Relaxed structures: F-43m GaAs(110) on Pnma ScAlO3(100)

3 cells of GaAs(110) on 2 of ScAlO3(100), with [1-1-2] along [010]; the film is strained by +3.8% and +0.7% in the plane and −1.0% along its normal. The learned potential PET-MAD placed the film on the substrate, for up to three pairs of terminations. DFT then relaxed up to 6 Å on each side of the interface, with the rest of the substrate held and the rest of the film rigid, and the same atoms of each slab alone.

The strained slab of F-43m GaAs(110) alone (36 As and 36 Ga atoms), relaxed in r2SCAN+rVV10:
72
Lattice="0 7.1831 0 -9.8511 0 0 0 0 35.84" pbc="T T F"
As -8.117 1.641 6.86
As -1.549 4.035 6.86
As -4.832 6.43 6.86
Ga -5.787 1.403 7.522
Ga -9.07 3.797 7.522
Ga -2.503 6.191 7.522
Ga -8.828 0.552 8.96
As -1.443 0.58 9.037
Ga -2.261 2.946 8.96
As -4.727 2.974 9.037
Ga -5.544 5.341 8.96
As -8.01 5.368 9.037
As -8.029 1.738 10.989
Ga -5.555 1.725 11.017
Ga -8.839 4.119 11.017
As -1.462 4.133 10.989
As -4.745 6.527 10.989
Ga -2.271 6.513 11.017
Ga -8.836 0.535 12.978
As -1.451 0.557 12.978
Ga -2.269 2.929 12.978
As -4.734 2.951 12.978
As -8.018 5.346 12.978
Ga -5.553 5.323 12.978
Ga -5.553 1.732 14.955
As -8.018 1.754 14.955
Ga -8.836 4.126 14.955
As -1.451 4.149 14.955
As -4.734 6.543 14.955
Ga -2.269 6.521 14.955
Ga -8.836 0.535 16.931
As -1.451 0.557 16.932
Ga -2.269 2.929 16.931
As -4.734 2.951 16.932
As -8.018 5.346 16.932
Ga -5.553 5.323 16.931
Ga -5.553 1.732 18.908
As -8.018 1.754 18.909
Ga -8.836 4.126 18.908
As -1.451 4.149 18.909
As -4.734 6.543 18.909
Ga -2.269 6.521 18.908
Ga -8.836 0.535 20.885
As -1.451 0.557 20.885
Ga -2.269 2.929 20.885
As -4.734 2.951 20.885
As -8.018 5.346 20.885
Ga -5.553 5.323 20.885
Ga -5.553 1.732 22.862
As -8.018 1.754 22.862
Ga -8.836 4.126 22.862
As -1.451 4.149 22.862
As -4.734 6.543 22.862
Ga -2.269 6.521 22.862
Ga -8.842 0.525 24.826
As -1.465 0.539 24.85
As -4.749 2.934 24.85
Ga -2.275 2.92 24.826
As -8.033 5.328 24.85
Ga -5.558 5.314 24.826
As -8.017 1.767 26.809
As -1.45 4.161 26.809
As -4.734 6.556 26.809
Ga -5.551 1.743 26.889
Ga -8.835 4.138 26.889
Ga -2.268 6.532 26.889
Ga -9.075 0.204 28.34
Ga -2.508 2.599 28.34
Ga -5.791 4.993 28.34
As -1.56 0.435 28.995
As -4.843 2.829 28.995
As -8.127 5.224 28.995
